Relaxed point defects in BiTa3O9 (Pnma)

Each is one defect in a periodic cell, named by the atoms that it adds and removes. Nearby atoms may have rearranged, and its site needn't be the most stable one. Unless it was free, the lattice is the bulk crystal's, which may come from another functional.

Bi in place of one O atom (Bi9O71Ta24, charge +5), loosely relaxed in r2SCAN:
104
Lattice="6.5445 -7.6802 0 -6.5445 -7.6802 0 0 0 -12.5652" pbc="T T T"
Ta 0.07 -11.457 -12.492
Ta 0.036 -7.616 -12.496
O 0.315 -13.367 -12.374
O 0.525 -5.753 -12.275
Bi 3.066 -5.498 -12.229
O -1.872 -11.601 -12.008
O -1.859 -4.09 -11.989
O 4.804 -7.614 -11.866
O -1.859 -7.428 -11.934
Bi -4.382 -9.657 -11.187
O -5.639 -7.752 -10.734
O 0.229 -3.686 -10.574
O 0.133 -11.182 -10.537
O 0.155 -7.965 -10.515
O 2.68 -4.046 -10.475
O 2.717 -11.267 -10.449
O 2.633 -7.666 -10.445
O -2.238 -9.531 -10.156
O 4.551 -5.73 -10.103
O 4.873 -9.559 -10.003
O -2.145 -5.77 -9.947
Ta -1.917 -3.802 -9.873
Ta -1.815 -11.519 -9.816
Ta 4.478 -7.707 -9.834
Ta -1.733 -7.594 -9.801
O 1.56 -13.403 -9.055
Ta 1.491 -11.47 -8.986
O 1.424 -1.921 -8.961
Ta 1.41 -7.761 -8.898
Ta 1.35 -3.962 -8.873
Ta -5.289 -7.566 -8.808
O 1.498 -5.823 -8.849
O -0.569 -11.864 -8.353
O 1.124 -9.62 -8.44
O -3.229 -7.764 -8.408
O 5.917 -7.355 -8.438
O -0.581 -7.374 -8.301
O -0.598 -4.169 -8.349
O -3.103 -11.349 -8.234
O 3.461 -11.253 -8.198
O 3.376 -7.964 -8.179
O 1.408 -11.838 -6.807
O -5.183 -7.398 -6.779
O 1.365 -4.059 -6.795
O 1.365 -7.441 -6.74
Bi -0.421 -13.263 -6.61
Bi -0.407 -5.67 -6.62
O -2.765 -5.742 -6.528
O 3.731 -5.739 -6.497
Ta -3.302 -11.427 -6.272
Ta -3.271 -7.608 -6.32
Ta 3.236 -11.447 -6.247
Ta 3.246 -7.594 -6.214
O -3.726 -9.557 -6.117
O 2.759 -9.588 -5.969
Bi 0.405 -9.531 -5.94
Bi 0.288 -1.904 -5.809
O -1.416 -11.249 -5.684
O -1.44 -8 -5.678
O -1.421 -3.558 -5.67
O 5.069 -8.028 -5.648
O -3.492 -7.426 -4.364
O 3.055 -7.403 -4.261
O -3.473 -4.086 -4.29
O 3.072 -4.054 -4.321
O 0.528 -11.107 -4.177
O -6.042 -8.089 -4.159
O 0.539 -8.102 -4.117
O 0.545 -3.428 -4.143
O -1.182 -13.46 -3.953
O -1.119 -5.743 -4.034
Ta -1.419 -11.601 -3.596
Ta -1.401 -7.586 -3.636
Ta -1.468 -3.855 -3.554
Ta 5.05 -7.693 -3.542
O -1.617 -1.953 -3.431
O -1.629 -9.565 -3.246
Ta -4.751 -7.666 -2.755
Ta 1.77 -11.503 -2.727
Ta 1.801 -7.643 -2.667
Ta 1.835 -3.863 -2.712
O -4.361 -9.581 -2.569
O 2.194 -9.614 -2.487
O 1.858 -5.756 -2.447
O -4.737 -5.747 -2.421
O -2.704 -11.658 -2.071
O -2.69 -7.382 -2.096
O -0.187 -11.659 -1.959
O 3.825 -7.66 -1.997
O 6.36 -7.508 -1.963
O -2.709 -4.104 -2.017
O -0.175 -4.056 -1.953
O -0.186 -7.418 -1.923
Bi -2.495 -9.583 -1.183
O 1.903 -11.294 -0.572
Bi 3.491 -9.458 -0.586
O -4.608 -7.835 -0.638
O 1.885 -7.939 -0.523
O 1.934 -3.666 -0.522
Bi -3.309 -5.716 -0.419
O -0.312 -9.549 -0.272
O -0.089 -1.927 -0.052
Ta 0.05 -15.237 -0.028
Ta -0.056 -3.862 -0.02

Bi in place of one O atom (Bi9O71Ta24, charge -1), loosely relaxed in r2SCAN:
104
Lattice="6.5445 -7.6802 0 -6.5445 -7.6802 0 0 0 -12.5652" pbc="T T T"
Ta 0.027 -3.83 -12.562
Ta 0.065 -11.55 -12.527
Ta -6.457 -7.731 -12.514
O 0.263 -13.468 -12.294
O 0.497 -5.715 -12.256
O -1.858 -11.589 -12.011
O 4.636 -7.564 -11.977
O -1.773 -7.405 -11.967
Bi -3.561 -5.804 -12.004
Bi 3.075 -5.735 -12.032
O -1.828 -4.116 -11.956
Bi -4.311 -9.017 -11.143
O 0.163 -3.556 -10.552
O 2.678 -11.612 -10.483
O 0.176 -11.368 -10.541
O 0.21 -7.829 -10.532
O 2.703 -4.028 -10.456
O 2.662 -7.446 -10.449
O -0.019 -0.09 -10.441
O 4.553 -9.6 -10.097
O 4.571 -5.748 -10.111
O -1.774 -9.601 -9.966
O -2.143 -5.792 -9.964
Ta -1.731 -7.676 -9.854
Ta -1.869 -3.816 -9.872
Ta -1.828 -11.505 -9.828
Ta 4.621 -7.681 -9.817
Ta 1.435 -11.521 -8.963
O 1.502 -13.475 -8.945
Ta -5.28 -7.703 -8.86
Ta 1.426 -7.664 -8.924
Ta 1.399 -3.773 -8.938
O 1.429 -5.708 -8.809
O 1.201 -9.592 -8.604
O -3.195 -7.886 -8.369
O -0.618 -4.198 -8.381
O -0.594 -11.876 -8.33
O -0.588 -7.366 -8.318
O 5.868 -7.296 -8.259
O 0.921 -1.947 -8.256
O -3.141 -11.212 -8.246
O 3.435 -11.244 -8.242
O 3.394 -7.944 -8.212
O 1.424 -11.793 -6.821
O -5.144 -7.409 -6.771
O 1.405 -7.418 -6.777
O 1.4 -4.096 -6.772
Bi -0.337 -5.681 -6.701
Bi -0.39 -13.411 -6.627
O -2.772 -5.75 -6.591
O 3.759 -5.734 -6.556
Ta -3.238 -7.648 -6.366
Ta -3.279 -11.47 -6.263
Ta 3.287 -11.492 -6.284
Ta 3.282 -7.637 -6.24
O -3.713 -9.575 -6.07
O 2.828 -9.586 -6.012
Bi 0.391 -9.585 -5.862
Bi 0.352 -1.904 -5.882
O -1.396 -7.997 -5.756
O -1.373 -3.612 -5.776
O -1.396 -11.237 -5.715
O 5.144 -7.92 -5.743
O -3.418 -7.409 -4.42
O 3.101 -7.413 -4.3
O -3.416 -4.053 -4.332
O 3.082 -4.068 -4.342
O 0.584 -11.122 -4.175
O -5.959 -7.993 -4.219
O 0.581 -8.048 -4.174
O 0.58 -3.517 -4.149
O -1.186 -13.446 -3.989
O -1.16 -5.746 -4.025
O -1.471 -1.925 -3.741
Ta -1.411 -11.548 -3.593
Ta 5.179 -7.683 -3.564
Ta -1.429 -7.635 -3.648
Ta -1.415 -3.843 -3.581
O -1.569 -9.6 -3.528
Ta -4.676 -7.612 -2.773
Ta 1.869 -11.51 -2.691
Ta 1.859 -7.669 -2.702
O -4.758 -5.706 -2.724
Ta 1.834 -3.873 -2.687
O -4.374 -9.588 -2.533
O 1.88 -5.772 -2.495
O 1.958 -9.576 -2.403
O -2.667 -7.544 -2.172
O -2.699 -11.664 -2.109
O 3.876 -7.868 -2.078
O -2.677 -3.662 -2.094
O 6.386 -7.553 -2.004
O -0.166 -7.486 -1.95
O -0.189 -4.102 -1.957
O -0.189 -11.641 -1.949
Bi -2.63 -9.648 -0.934
O -4.645 -7.533 -0.798
O 1.915 -11.496 -0.574
O 1.876 -3.627 -0.605
Bi 3.646 -9.486 -0.502
O 1.96 -7.756 -0.543
O -0.55 -1.94 -0.327
O -0.119 -9.571 -0.084
Ta 0.086 -7.633 -0.004

Bi in place of one O atom (Bi9O71Ta24, charge -3), loosely relaxed in r2SCAN:
104
Lattice="6.5445 -7.6802 0 -6.5445 -7.6802 0 0 0 -12.5652" pbc="T T T"
Ta 0.066 -11.583 -12.526
Ta 0.096 -3.745 -12.503
Ta 0.063 -0.113 -12.529
O 0.252 -13.483 -12.385
O 0.372 -5.715 -12.351
Bi 3.077 -5.82 -12.128
O -1.877 -11.606 -12.016
O 4.657 -7.582 -11.963
O -1.843 -3.93 -11.964
O -1.87 -7.554 -11.948
Bi -3.546 -5.94 -11.933
Bi -4.483 -9.458 -11.126
O 0.183 -11.398 -10.552
O 0.213 -7.797 -10.56
O 2.683 -11.66 -10.451
O -6.495 -7.681 -10.49
O 0.089 -3.835 -10.497
O 2.688 -7.38 -10.436
O 2.719 -4.434 -10.404
O 4.642 -9.585 -10.088
O 4.77 -5.776 -10.083
O -1.782 -9.63 -9.988
O -1.912 -5.762 -9.98
Ta -1.864 -11.559 -9.858
Ta -1.792 -7.721 -9.857
Ta -1.891 -3.831 -9.851
Ta 4.658 -7.683 -9.827
Ta 1.385 -3.76 -8.966
Ta 1.422 -11.512 -8.944
Ta -5.219 -7.68 -8.938
Ta 1.419 -7.663 -8.947
O 1.463 -13.43 -8.827
O 1.294 -5.739 -8.662
O 1.217 -9.576 -8.626
O -3.2 -7.877 -8.393
O -0.615 -11.814 -8.329
O -3.156 -11.21 -8.294
O -0.608 -7.457 -8.323
O 5.914 -7.37 -8.269
O -0.628 -4.048 -8.288
O 0.984 -1.914 -8.301
O 3.415 -11.241 -8.219
O 3.403 -7.918 -8.223
O 1.409 -11.749 -6.787
O 1.403 -7.461 -6.766
O -5.129 -7.424 -6.781
Bi -0.267 -5.687 -6.816
O 1.415 -4.055 -6.763
Bi -0.352 -13.413 -6.701
O -2.791 -5.741 -6.593
O 3.767 -5.735 -6.585
Ta -3.252 -11.465 -6.294
Ta -3.233 -7.629 -6.35
Ta 3.295 -7.642 -6.25
Ta -3.248 -3.815 -6.261
O -3.693 -9.573 -6.099
O 2.833 -9.579 -6.009
Bi 0.403 -9.57 -5.868
Bi 0.366 -1.894 -5.921
O -1.383 -11.243 -5.734
O -1.396 -7.982 -5.747
O 5.148 -7.927 -5.74
O -1.386 -3.587 -5.737
O -3.44 -7.417 -4.422
O 3.088 -4.081 -4.383
O 3.097 -7.412 -4.315
O -3.424 -4.065 -4.316
O 0.589 -11.122 -4.182
O 0.584 -8.062 -4.177
O -5.955 -8.025 -4.196
O 0.582 -3.491 -4.179
O -1.172 -13.448 -4.005
O -1.183 -5.748 -3.978
O -1.502 -1.913 -3.695
Ta -1.408 -11.548 -3.616
O -1.576 -9.607 -3.572
Ta 5.161 -7.683 -3.556
Ta -1.432 -7.649 -3.641
Ta -1.382 -3.839 -3.57
Ta 1.844 -11.523 -2.7
Ta 1.86 -7.682 -2.696
Ta -4.677 -7.634 -2.745
O -4.751 -5.724 -2.696
Ta 1.84 -3.88 -2.719
O 1.839 -5.787 -2.56
O -4.392 -9.602 -2.509
O 1.998 -9.59 -2.444
O -2.687 -7.565 -2.173
O -2.69 -11.681 -2.148
O 3.864 -7.81 -2.072
O -2.682 -3.676 -2.081
O -0.187 -11.645 -1.969
O -0.182 -7.53 -1.969
O 6.39 -7.522 -1.996
O -0.162 -4.031 -1.974
Bi -2.639 -9.682 -0.852
O -4.642 -7.61 -0.727
O 1.921 -3.776 -0.682
O 1.894 -11.437 -0.582
Bi 3.636 -9.69 -0.516
O 1.909 -7.769 -0.547
O -0.615 -1.925 -0.466
O -0.156 -9.584 -0.08
Ta 0.052 -7.635 -0.005

Bi in place of one O atom (Bi9O71Ta24, charge +2, atomic moments summing to 0.8 μB), loosely relaxed in r2SCAN:
104
Lattice="6.5445 -7.6802 0 -6.5445 -7.6802 0 0 0 -12.5652" pbc="T T T"
Ta 0.019 -11.564 -12.539
Ta 0.021 -7.763 -12.541
Ta 0.066 -3.851 -12.499
O 0.242 -13.473 -12.328
O 0.388 -5.791 -12.296
O -1.917 -11.689 -12.01
O 4.631 -7.554 -11.97
Bi 3.023 -5.793 -11.992
O -1.839 -4.042 -11.967
O -1.872 -7.543 -11.9
Bi -4.097 -6.182 -11.234
O 0.134 -11.3 -10.562
O 0.173 -3.591 -10.557
O 0.208 -0.251 -10.581
O 0.196 -7.976 -10.543
O 2.661 -4.095 -10.457
O 2.646 -11.608 -10.415
O 2.682 -7.494 -10.44
O -2.08 -9.619 -10.153
O 4.58 -9.619 -10.13
O 4.584 -5.777 -10.099
O -2.11 -5.823 -9.947
Ta -1.896 -3.844 -9.854
Ta -1.868 -11.524 -9.843
Ta -1.762 -7.76 -9.798
Ta 4.681 -7.728 -9.839
Ta 1.416 -3.854 -8.961
Ta 1.404 -11.482 -8.91
Ta -5.235 -7.732 -8.863
Ta 1.449 -7.713 -8.934
O 1.447 -13.447 -8.835
O 1.368 -5.787 -8.795
O 1.187 -1.95 -8.564
O 1.168 -9.602 -8.521
O -0.613 -4.168 -8.377
O -0.614 -11.842 -8.349
O -3.175 -7.9 -8.32
O -0.579 -7.448 -8.312
O 5.92 -7.379 -8.342
O -3.125 -11.283 -8.239
O 3.434 -11.246 -8.203
O 3.431 -7.974 -8.225
O 1.387 -11.768 -6.785
O -5.173 -7.474 -6.769
O 1.407 -7.45 -6.779
Bi -0.318 -5.719 -6.758
O 1.39 -4.106 -6.806
Bi -0.409 -13.35 -6.649
O 3.745 -5.762 -6.553
O -2.833 -5.758 -6.535
Ta -3.295 -11.476 -6.261
Ta -3.271 -7.627 -6.308
Ta 3.284 -7.646 -6.258
Ta 3.258 -11.485 -6.244
O -3.73 -9.6 -6.031
O 2.796 -9.593 -5.975
Bi 0.379 -9.561 -5.858
Bi 0.361 -1.878 -5.835
O -1.405 -11.307 -5.736
O 5.136 -7.959 -5.708
O -1.413 -7.948 -5.726
O -1.391 -3.621 -5.717
O -3.45 -7.475 -4.323
O 3.103 -7.405 -4.288
O -3.44 -4.074 -4.289
O 3.103 -4.121 -4.3
O 0.573 -11.215 -4.191
O -5.956 -8.008 -4.182
O 0.592 -7.984 -4.187
O 0.606 -3.54 -4.189
O -1.19 -13.458 -3.993
O -1.264 -5.774 -3.861
O -1.457 -9.632 -3.663
O -1.446 -1.917 -3.651
Ta -1.427 -11.563 -3.579
Ta -1.406 -7.719 -3.635
Ta 5.103 -7.668 -3.573
Ta -1.371 -3.831 -3.624
Ta 1.792 -11.51 -2.707
Ta -4.707 -7.711 -2.711
Ta 1.85 -7.663 -2.684
Ta 1.85 -3.881 -2.689
O -4.554 -9.605 -2.471
O 2.026 -9.607 -2.529
O -4.43 -5.77 -2.357
O 1.964 -5.772 -2.359
O -2.685 -11.384 -2.065
O -2.688 -7.851 -2.071
O -2.68 -3.676 -2.062
O -0.129 -15.104 -1.993
O -0.164 -11.816 -1.988
O 3.87 -7.838 -2.046
O -0.153 -7.513 -1.964
O -0.14 -4.05 -1.964
Bi -2.454 -5.719 -1.016
O 1.824 -11.26 -0.568
Bi -2.925 -9.74 -0.488
Bi 3.554 -9.612 -0.494
O 1.874 -7.949 -0.506
O 1.903 -3.633 -0.516
O -4.703 -7.93 -0.423
O -0.464 -9.634 -0.274
O -0.462 -1.954 -0.297
Ta -0.066 -0.08 -0.046

Bi in place of one O atom (Bi9O71Ta24, charge +4, atomic moments summing to 0.8 μB), loosely relaxed in r2SCAN:
104
Lattice="6.5445 -7.6802 0 -6.5445 -7.6802 0 0 0 -12.5652" pbc="T T T"
Ta 0.013 -11.543 -12.542
Ta 0.042 -7.772 -12.516
Ta 0.074 -3.841 -12.479
O 0.327 -5.798 -12.333
O 0.345 -13.453 -12.225
O -1.909 -11.709 -12.007
O 4.673 -7.528 -11.955
Bi 3.066 -5.782 -11.993
O -1.845 -4.072 -11.976
O -1.885 -7.507 -11.881
Bi -4.04 -5.981 -11.307
O 0.126 -11.252 -10.559
O -6.271 -7.93 -10.558
O 0.18 -3.601 -10.551
O 2.656 -11.576 -10.471
O 0.217 -7.99 -10.542
O 2.672 -4.094 -10.451
O 2.699 -7.505 -10.437
O -2.101 -9.597 -10.153
O 4.614 -9.61 -10.119
O 4.59 -5.77 -10.089
O -2.121 -5.829 -9.904
Ta -1.874 -3.831 -9.857
Ta -1.859 -11.512 -9.834
Ta -1.711 -7.744 -9.807
Ta 4.673 -7.714 -9.835
O 1.496 -13.489 -9.137
Ta 1.435 -3.859 -8.957
Ta 1.391 -11.484 -8.924
Ta 1.48 -7.723 -8.92
Ta -5.324 -7.74 -8.805
O 1.351 -5.799 -8.787
O 1.169 -1.961 -8.562
O 1.186 -9.62 -8.537
O -0.586 -11.887 -8.357
O -3.252 -7.867 -8.408
O -0.606 -4.16 -8.376
O -0.567 -7.495 -8.311
O 5.901 -7.366 -8.303
O -3.111 -11.284 -8.229
O 3.425 -11.263 -8.234
O 3.436 -7.97 -8.218
O 1.407 -11.853 -6.847
O 1.408 -7.474 -6.778
O -5.179 -7.427 -6.788
Bi -0.294 -5.707 -6.789
O 1.391 -4.109 -6.804
O -2.806 -5.768 -6.555
Bi -0.455 -13.317 -6.549
O 3.725 -5.764 -6.53
Ta 3.26 -11.502 -6.266
Ta -3.259 -7.627 -6.331
Ta -3.308 -11.47 -6.25
Ta 3.282 -7.654 -6.241
O -3.735 -9.588 -6.063
O 2.792 -9.613 -5.997
Bi 0.392 -9.565 -5.856
Bi 0.35 -1.87 -5.812
O -1.41 -11.31 -5.731
O 5.127 -7.967 -5.688
O -1.41 -7.948 -5.741
O -1.388 -3.649 -5.717
O -3.477 -7.495 -4.358
O 3.081 -11.74 -4.309
O 3.089 -7.42 -4.273
O 3.093 -4.109 -4.287
O 0.558 -11.23 -4.188
O -5.981 -8.005 -4.162
O 0.572 -7.986 -4.176
O 0.587 -3.552 -4.174
O -1.201 -13.461 -4.008
O -1.479 -9.651 -3.661
Ta -1.413 -7.76 -3.662
O -1.41 -5.779 -3.664
Ta -1.438 -11.575 -3.561
Ta -1.385 -3.796 -3.645
O -1.465 -1.905 -3.636
Ta 5.086 -7.656 -3.545
Ta 1.79 -11.515 -2.709
Ta -4.716 -7.714 -2.712
Ta 1.842 -7.667 -2.67
Ta 1.842 -3.889 -2.676
O -4.569 -9.605 -2.463
O 2.004 -9.619 -2.514
O 1.946 -5.778 -2.359
O -4.374 -5.775 -2.322
O -2.691 -11.391 -2.052
O -2.692 -7.864 -2.092
O -2.687 -3.679 -2.07
O -0.134 -15.066 -1.965
O -0.162 -11.849 -1.975
O 3.855 -7.837 -2.027
O -0.195 -7.495 -1.942
O -0.186 -4.074 -1.942
Bi -2.319 -5.743 -1.211
O 1.834 -11.273 -0.551
Bi -2.934 -9.731 -0.491
Bi 3.561 -9.626 -0.477
O 1.87 -7.954 -0.504
O 1.899 -3.649 -0.52
O -4.676 -7.912 -0.444
O -0.479 -9.633 -0.277
O -0.436 -1.942 -0.269
Ta -0.019 -0.073 -0.029
